Relaxed surfaces of CaC4Hg (P6/mmm)

Miller indices refer to the conventional cell with roughly a = 5.0 Å, c = 16.0 Å. A slab's termination, or an adsorbate's site, needn't be the most stable one. Unless it was free, the lattice is the bulk crystal's, which may come from another functional.

A (11-21) slab (80 C, 20 Ca and 20 Hg atoms), relaxed in r2SCAN+rVV10 with the first 47 atoms held:
120
Lattice="8.5985 0 0 4.2992 15.9674 0 0 0 27.9492" pbc="T T F"
C 1.441 1.397 11.864
C 2.866 1.378 11.861
C 5.732 1.378 11.861
C 7.158 1.397 11.864
Ca 8.598 3.651 12.219
C 3.579 12.833 12.414
C 5.02 12.833 12.414
C 7.878 12.835 12.401
C 9.319 12.835 12.401
Hg 2.866 5.344 12.485
Hg 5.732 5.344 12.485
Ca 8.598 7.019 12.749
Hg 2.866 8.694 13.012
Hg 5.732 8.694 13.012
C 0.72 1.203 13.097
C 3.579 1.206 13.083
C 5.02 1.206 13.083
C 7.878 1.203 13.097
Ca 8.598 10.387 13.279
C 7.158 12.641 13.633
C 10.039 12.641 13.633
C 5.732 12.66 13.636
C 11.465 12.66 13.636
Ca 8.598 14.81 13.975
C 1.433 0.992 14.313
C 2.858 1.012 14.316
C 5.74 1.012 14.316
C 7.165 0.992 14.313
Ca 4.299 3.265 14.671
Hg 1.433 4.958 14.937
Hg 7.165 4.958 14.937
C 3.579 12.449 14.853
C 5.02 12.449 14.853
C 7.878 12.447 14.866
C 9.319 12.447 14.866
Ca 4.299 6.633 15.201
C 0.72 0.82 15.535
C 3.579 0.818 15.549
C 5.02 0.818 15.549
C 7.878 0.82 15.535
Hg 7.165 8.308 15.464
Hg 10.032 8.308 15.464
Ca 4.299 10.001 15.731
C 5.74 12.255 16.085
C 7.165 12.274 16.088
C 10.032 12.274 16.088
C 11.457 12.255 16.085
C 3.683 13.682 7.676
C 4.915 13.682 7.676
C 0.616 1.887 8.328
C 7.983 1.887 8.328
Ca 8.598 11.677 8.329
Ca 8.598 15.717 8.416
C 5.823 13.544 8.749
C 11.374 13.544 8.749
C 7.205 13.646 8.746
C 9.992 13.646 8.746
Ca 4.299 3.629 9.305
C 2.907 1.647 9.365
C 5.692 1.647 9.365
C 1.522 1.714 9.396
C 7.076 1.714 9.396
Hg 7.153 6.093 9.992
Hg 10.044 6.093 9.992
C 3.579 13.29 9.953
C 5.02 13.29 9.953
C 7.871 13.455 9.999
C 9.326 13.455 9.999
Hg 7.124 9.275 10.339
Hg 10.073 9.275 10.339
Ca 4.299 7.346 10.46
C 3.572 1.473 10.619
C 5.026 1.473 10.619
C 0.72 1.576 10.618
C 7.878 1.576 10.618
Ca 4.299 10.807 10.872
C 5.748 13.075 11.19
C 7.167 13.122 11.2
C 10.03 13.122 11.2
C 11.449 13.075 11.19
Ca 4.299 15.203 11.57
Ca 4.299 14.415 16.373
C 2.868 0.543 16.755
C 5.73 0.543 16.755
C 1.449 0.578 16.762
C 7.15 0.578 16.762
Ca 8.598 2.843 17.178
C 3.578 12.082 17.332
C 5.02 12.082 17.332
C 7.871 12.164 17.33
C 9.326 12.164 17.33
Hg 2.862 4.552 17.391
Hg 5.736 4.552 17.391
Ca 8.598 6.376 17.545
Hg 2.863 7.904 17.932
Hg 5.735 7.904 17.932
C 3.572 0.227 17.961
C 5.026 0.227 17.961
C 0.722 0.347 17.996
C 7.877 0.347 17.996
C 5.82 11.964 18.557
C 7.205 12.017 18.584
C 9.992 12.017 18.584
C 11.377 11.964 18.557
Ca 8.598 10.037 18.873
C 1.52 0.064 19.195
C 7.078 0.064 19.195
C 7.205 15.951 19.2
C 9.992 15.951 19.2
C 3.684 11.819 19.629
C 4.915 11.819 19.629
Ca 8.598 13.886 19.555
Ca 4.299 1.838 19.938
Hg 1.483 4.066 19.933
Hg 7.116 4.066 19.933
Ca 4.299 5.795 19.95
C 4.915 15.837 20.259
C 12.282 15.837 20.259
Hg 7.172 7.07 20.361
Hg 10.025 7.07 20.361

A (11-23) slab (80 C, 20 Ca and 20 Hg atoms), relaxed in r2SCAN+rVV10 with the first 49 atoms held:
120
Lattice="8.5985 0 0 4.2992 17.4427 0 0 0 28.1056" pbc="T T F"
Ca 4.299 13.204 11.808
C 3.579 10.686 11.999
C 5.02 10.686 11.999
C 7.878 10.691 11.987
C 9.319 10.691 11.987
Ca 8.598 8.096 12.141
Hg 1.433 2.419 12.207
Hg 7.165 2.419 12.207
C 5.74 15.19 12.746
C 7.165 15.172 12.737
C 10.032 15.172 12.737
C 11.457 15.19 12.746
Ca 4.299 3.953 12.93
C 2.866 10.177 13.124
C 5.732 10.177 13.124
C 7.158 10.159 13.115
C 10.039 10.159 13.115
Hg 1.433 5.486 13.654
Hg 7.165 5.486 13.654
Ca 4.299 17.253 13.72
C 5.02 14.657 13.874
C 7.878 14.663 13.862
C 9.319 14.663 13.862
C 12.177 14.657 13.874
Ca 8.598 12.144 14.053
C 3.579 9.632 14.232
C 5.02 9.632 14.232
C 7.878 9.626 14.244
C 9.319 9.626 14.244
Ca 4.299 7.036 14.386
Hg 2.866 1.36 14.451
Hg 5.732 1.36 14.451
C 5.732 14.112 14.982
C 7.158 14.13 14.99
C 10.039 14.13 14.99
C 11.465 14.112 14.982
Ca 8.598 2.893 15.175
C 2.858 9.099 15.36
C 5.74 9.099 15.36
C 7.165 9.117 15.368
C 10.032 9.117 15.368
Hg 2.866 4.427 15.899
Hg 5.732 4.427 15.899
Ca 8.598 16.193 15.964
C 3.579 13.603 16.106
C 5.02 13.603 16.106
C 7.878 13.597 16.119
C 9.319 13.597 16.119
Ca 4.299 11.085 16.297
Ca 8.598 10.77 7.699
C 3.683 12.813 7.676
C 4.915 12.813 7.676
Ca 4.299 5.998 8.637
C 5.823 12.386 8.672
C 11.374 12.386 8.672
C 7.204 12.482 8.698
C 9.993 12.482 8.698
Hg 7.113 8.019 9.048
Hg 10.084 8.019 9.048
Ca 8.598 14.558 8.962
C 4.915 16.596 9.463
C 12.282 16.596 9.463
C 3.579 11.809 9.76
C 5.02 11.809 9.76
C 7.872 11.946 9.846
C 9.325 11.946 9.846
Ca 4.299 9.215 9.914
Hg 2.84 3.633 9.998
Hg 5.759 3.633 9.998
C 7.204 16.098 10.405
C 9.993 16.098 10.405
C 5.82 16.157 10.453
C 11.377 16.157 10.453
Ca 4.299 0.636 10.672
Ca 8.598 4.869 10.666
C 2.85 11.257 10.888
C 5.749 11.257 10.888
C 7.167 11.296 10.91
C 10.029 11.296 10.91
Hg 2.809 6.641 11.349
Hg 5.79 6.641 11.349
C 7.871 15.613 11.571
C 9.326 15.613 11.571
C 5.02 15.71 11.6
C 12.177 15.71 11.6
C 3.579 8.57 16.502
C 5.02 8.57 16.502
C 7.871 8.651 16.525
C 9.326 8.651 16.525
Hg 1.494 0.135 16.819
Hg 7.104 0.135 16.819
C 5.748 13.038 17.22
C 7.167 12.987 17.193
C 10.03 12.987 17.193
C 11.449 13.038 17.22
Ca 4.299 1.968 17.347
Ca 8.598 6.164 17.373
C 2.779 8.097 17.638
C 5.82 8.097 17.638
C 7.204 8.14 17.68
C 9.993 8.14 17.68
Hg 1.416 2.944 18.038
Hg 7.182 2.944 18.038
C 7.872 12.321 18.247
C 9.325 12.321 18.247
Ca 4.299 15.141 18.204
C 3.579 12.478 18.345
C 5.019 12.478 18.345
C 3.684 7.645 18.622
C 4.915 7.645 18.622
Hg 7.153 15.986 19.018
Hg 10.044 15.986 19.018
Ca 8.598 9.668 19.108
C 7.201 11.745 19.373
C 9.996 11.745 19.373
C 5.82 11.855 19.408
C 11.376 11.855 19.408
C 3.683 11.395 20.389
C 4.915 11.395 20.389
Ca 8.598 13.328 20.502

A (10-10) slab (48 C, 12 Ca and 12 Hg atoms), relaxed in r2SCAN+rVV10 with the first 34 atoms held:
72
Lattice="4.9643 0 0 0 15.7733 0 0 0 30.7838" pbc="T T F"
C 1.234 2.196 12.53
C 3.73 2.196 12.53
C 1.234 13.577 12.53
C 3.73 13.577 12.53
C 0 2.176 13.242
Hg 0 6.191 13.242
Hg 0 9.582 13.242
C 0 13.597 13.242
C 2.482 2.196 13.25
C 2.482 13.577 13.25
C 0 2.196 14.668
C 2.482 2.176 14.675
Hg 2.482 6.191 14.675
Hg 2.482 9.582 14.675
C 0 13.577 14.668
C 2.482 13.597 14.675
C 1.248 2.196 15.388
C 3.716 2.196 15.388
C 1.248 13.577 15.388
C 3.716 13.577 15.388
Ca 0 0 16.108
Ca 0 4.477 16.108
Ca 0 7.887 16.108
Ca 0 11.296 16.108
C 1.248 2.196 16.829
C 3.716 2.196 16.829
C 1.248 13.577 16.829
C 3.716 13.577 16.829
C 0 2.196 17.549
C 2.482 2.176 17.542
Hg 2.482 6.191 17.542
Hg 2.482 9.582 17.542
C 0 13.577 17.549
C 2.482 13.597 17.542
Ca 0 0.011 6.86
C 1.233 1.634 8.248
C 3.732 1.634 8.248
C 1.233 14.165 8.255
C 3.731 14.165 8.255
C 2.482 1.867 8.912
C 2.482 13.924 8.916
C 0 1.861 8.953
Hg 2.482 6.419 9.046
C 0 13.929 8.957
C 2.482 2.169 10.343
C 2.482 13.6 10.344
C 0 2.126 10.372
Hg 0 6.342 10.395
C 0 13.652 10.373
C 1.236 2.197 11.073
C 3.728 2.197 11.073
C 1.236 13.571 11.073
C 3.728 13.571 11.073
Ca 2.482 15.77 11.681
Ca 2.482 4.459 11.81
Ca 2.482 11.327 11.94
Ca 2.482 7.88 12.006
C 0 2.515 18.977
C 2.482 2.481 18.955
C 0 13.245 18.976
C 2.482 13.277 18.953
Hg 0 9.757 19.084
Hg 0 6.029 19.216
C 1.244 2.754 19.628
C 3.72 2.754 19.628
C 1.244 12.995 19.623
C 3.72 12.995 19.623
Ca 2.482 7.852 20.038
Ca 2.482 11.474 20.933
Ca 2.482 4.249 20.967
Hg 0 8.617 21.956
Hg 2.482 7.063 22.925

A (11-23) slab (80 C, 20 Ca and 20 Hg atoms), relaxed in r2SCAN+rVV10 with the first 44 atoms held:
120
Lattice="8.5985 0 0 4.2992 17.4427 0 0 0 26.2307" pbc="T T F"
Ca 8.598 7.132 11.056
C 5.74 13.338 11.24
C 11.457 13.338 11.24
C 7.165 13.356 11.249
C 10.032 13.356 11.249
Ca 4.299 2.989 11.845
Hg 2.866 8.665 11.78
Hg 5.732 8.665 11.78
C 0.72 0.399 11.987
C 3.579 0.393 11.999
C 5.02 0.393 11.999
C 7.878 0.399 11.987
Ca 4.299 15.323 12.178
C 3.579 12.805 12.369
C 5.02 12.805 12.369
C 7.878 12.811 12.357
C 9.319 12.811 12.357
Ca 8.598 10.215 12.511
Hg 1.433 4.539 12.576
Hg 7.165 4.539 12.576
C 5.74 17.309 13.115
C 7.165 17.291 13.107
C 10.032 17.291 13.107
C 11.457 17.309 13.115
Ca 4.299 6.072 13.3
C 5.732 12.296 13.494
C 7.158 12.278 13.485
C 10.039 12.278 13.485
C 11.465 12.296 13.494
Hg 7.165 7.606 14.024
Hg 10.032 7.606 14.024
Ca 8.598 1.929 14.089
C 5.02 16.776 14.244
C 7.878 16.782 14.232
C 9.319 16.782 14.232
C 12.177 16.776 14.244
Ca 8.598 14.264 14.423
C 7.878 11.745 14.614
C 9.319 11.745 14.614
C 3.579 11.751 14.601
C 5.02 11.751 14.601
Hg 2.866 3.479 14.821
Hg 5.732 3.479 14.821
Ca 4.299 9.155 14.756
Ca 8.598 0.325 7.456
C 3.684 2.548 7.688
C 4.915 2.548 7.688
C 7.936 14.703 7.857
C 9.261 14.703 7.857
Ca 8.598 12.283 8.106
Hg 7.187 7.204 8.212
Hg 10.01 7.204 8.212
C 4.995 15.646 8.356
C 12.202 15.646 8.356
C 1.394 2.06 8.638
C 7.205 2.06 8.638
C 2.776 2.065 8.659
C 5.822 2.065 8.659
Ca 8.598 4.013 8.812
Ca 4.299 8.022 8.918
C 7.133 14.501 9.031
C 10.064 14.501 9.031
C 5.715 14.694 9.13
C 11.482 14.694 9.13
Hg 7.096 9.917 9.468
Hg 10.101 9.917 9.468
Ca 8.598 16.476 9.613
C 0.727 1.508 9.771
C 3.578 1.528 9.765
C 5.02 1.528 9.765
C 7.872 1.508 9.771
C 7.871 13.911 10.144
C 9.326 13.911 10.144
C 3.581 13.962 10.144
C 5.017 13.962 10.144
Hg 2.839 5.592 10.315
Hg 5.76 5.592 10.315
Ca 4.299 11.272 10.284
C 2.85 0.946 10.88
C 5.748 0.946 10.88
C 1.432 0.954 10.884
C 7.167 0.954 10.884
C 5.729 16.157 15.322
C 7.15 16.204 15.341
C 10.047 16.204 15.341
C 11.468 16.157 15.322
Ca 8.598 5.174 15.428
C 2.855 11.26 15.74
C 5.744 11.26 15.74
C 7.164 11.254 15.749
C 10.033 11.254 15.749
Ca 4.299 0.857 16.285
Hg 2.837 6.62 16.324
Hg 5.761 6.62 16.324
C 5.025 15.46 16.355
C 12.172 15.46 16.355
C 7.876 15.644 16.469
C 9.321 15.644 16.469
C 3.583 10.819 16.9
C 5.015 10.819 16.9
C 7.882 10.772 16.885
C 9.314 10.772 16.885
Hg 1.491 2.127 17.149
Hg 7.108 2.127 17.149
C 5.684 14.89 17.494
C 11.513 14.89 17.494
C 7.07 15.018 17.53
C 10.127 15.018 17.53
Ca 4.299 4.128 17.651
Ca 8.598 8.305 17.709
C 7.1 10.302 17.992
C 10.097 10.302 17.992
C 2.807 10.463 18.035
C 5.792 10.463 18.035
Hg 1.401 4.887 18.275
Hg 7.197 4.887 18.275
Ca 4.299 12.986 18.284
Ca 4.299 16.939 18.266
C 7.982 14.554 18.503
C 9.215 14.554 18.503

A (10-11) slab (48 C, 12 Ca and 12 Hg atoms), relaxed in r2SCAN+rVV10 with the first 31 atoms held:
72
Lattice="4.9643 0 0 2.4822 16.3487 0 0 0 27.9545" pbc="T T F"
Hg 4.964 7.738 11.658
C 1.248 0.047 11.786
C 3.716 0.047 11.786
Ca 2.482 14.088 11.903
C 3.73 11.78 12.021
C 6.199 11.78 12.021
Hg 2.482 4.089 12.149
C 2.482 11.59 12.716
C 4.964 11.611 12.714
Hg 2.482 7.361 13.041
Ca 4.964 2.059 13.081
C 3.73 16.017 13.176
C 6.199 16.017 13.176
C 2.482 15.827 13.871
C 4.964 15.81 13.858
Ca 4.964 5.348 13.977
C 2.482 11.234 14.096
C 4.964 11.217 14.084
C 3.716 11.028 14.779
C 6.212 11.028 14.779
Hg 2.482 3.335 14.914
Ca 4.964 8.637 14.874
C 2.482 15.433 15.241
C 4.964 15.454 15.238
Hg 2.482 6.607 15.806
C 3.716 15.265 15.934
C 6.212 15.265 15.934
Ca 4.964 12.957 16.051
C 3.716 10.649 16.169
C 6.212 10.649 16.169
Hg 4.964 2.958 16.297
Ca 4.964 15.727 7.422
Hg 2.482 8.232 7.49
C 3.728 13.807 8.234
C 6.201 13.807 8.234
Ca 2.482 2.947 8.719
C 2.482 13.338 8.759
C 4.964 13.329 8.793
Hg 4.964 8.417 8.856
C 1.25 0.911 9.041
C 3.714 0.911 9.041
C 2.482 0.651 9.741
C 4.964 0.697 9.695
Ca 2.482 6.351 10.009
C 2.482 12.501 9.961
C 4.964 12.542 10.006
Hg 4.964 4.456 10.534
C 3.729 12.223 10.634
C 6.2 12.223 10.634
Ca 2.482 9.807 10.661
C 2.482 0.226 11.114
C 4.964 0.258 11.09
C 2.482 10.399 16.826
C 4.964 10.404 16.847
Ca 2.482 1.124 17.225
C 3.713 15.111 17.372
C 6.216 15.111 17.372
Hg 4.964 6.443 17.637
Ca 2.482 4.483 17.975
C 4.964 9.738 18.145
C 2.482 9.759 18.119
C 4.964 15.158 18.077
C 2.482 15.281 18.077
C 3.721 9.362 18.723
C 6.208 9.362 18.723
Hg 4.965 3.046 19.272
C 4.965 15.863 19.348
C 2.482 15.986 19.364
Ca 2.482 7.69 19.755
C 1.265 0.05 19.862
C 3.7 0.05 19.862
Hg 2.482 2.025 20.375
